Relaxed structures from a DFT study of the reaction NH3* → NH2* + H* on Rh(111) precovered with 7.9 NH per nm²

They can include metastable forms and reference structures, such as a clean host or a free molecule. Learned potentials proposed many of the starting structures, and made any amorphous part.

A slab (H8N8Rh64), relaxed in rev-vdW-DF2 with the first 32 atoms held:
80
Lattice="10.7803 0 0 -5.3901 9.336 0 0 0 22.5" pbc="T T F"
Rh 0 1.556 6
Rh 2.695 1.556 6
Rh 5.39 1.556 6
Rh 8.085 1.556 6
Rh -1.347 3.89 6
Rh 1.347 3.89 6
Rh 4.043 3.89 6
Rh 6.738 3.89 6
Rh -2.695 6.224 6
Rh 0 6.224 6
Rh 2.695 6.224 6
Rh 5.39 6.224 6
Rh -4.043 8.558 6
Rh -1.348 8.558 6
Rh 1.348 8.558 6
Rh 4.043 8.558 6
Rh 1.347 0.778 8.2
Rh 4.043 0.778 8.2
Rh 6.738 0.778 8.2
Rh 9.433 0.778 8.2
Rh 0 3.112 8.2
Rh 2.695 3.112 8.2
Rh 5.39 3.112 8.2
Rh 8.085 3.112 8.2
Rh -1.347 5.446 8.2
Rh 1.347 5.446 8.2
Rh 4.043 5.446 8.2
Rh 6.738 5.446 8.2
Rh -2.695 7.78 8.2
Rh 0 7.78 8.2
Rh 2.695 7.78 8.2
Rh 5.39 7.78 8.2
Rh 1.352 2.337 10.354
Rh 4.04 2.336 10.352
Rh 6.743 2.336 10.371
Rh 9.428 2.336 10.371
Rh -2.691 4.667 10.388
Rh -0.004 4.668 10.405
Rh 2.695 4.661 10.359
Rh 5.397 4.667 10.411
Rh -1.346 6.993 10.357
Rh 1.353 7.004 10.368
Rh 4.038 7.003 10.365
Rh 6.737 6.993 10.359
Rh -5.385 9.334 10.402
Rh -2.694 9.325 10.396
Rh 0.002 9.334 10.4
Rh 2.696 9.334 10.351
Rh 2.692 1.517 12.529
Rh 8.085 1.543 12.534
Rh 2.696 6.179 12.538
Rh 0.038 1.607 12.563
Rh 5.341 1.603 12.569
Rh 0.016 6.276 12.567
Rh 5.369 6.278 12.563
Rh -1.352 3.898 12.705
Rh 1.354 3.898 12.73
Rh 4.029 3.897 12.727
Rh 6.735 3.892 12.709
Rh -2.695 6.221 12.688
Rh -4.095 8.622 12.739
Rh -1.297 8.622 12.729
Rh 1.379 8.591 12.701
Rh 4.008 8.595 12.69
N 8.086 0.134 13.899
N -0.001 3.054 13.907
N 5.381 3.054 13.907
N -2.702 4.686 13.925
N 2.692 4.769 13.909
N 0.063 7.739 13.882
N 5.316 7.74 13.882
N -2.692 7.825 13.87
H 8.094 0.175 14.926
H 0.002 3.019 14.933
H 5.37 3.021 14.933
H 2.695 4.822 14.936
H 0.039 7.711 14.909
H 5.321 7.71 14.908
H -2.687 7.806 14.898
H -2.701 4.697 14.954
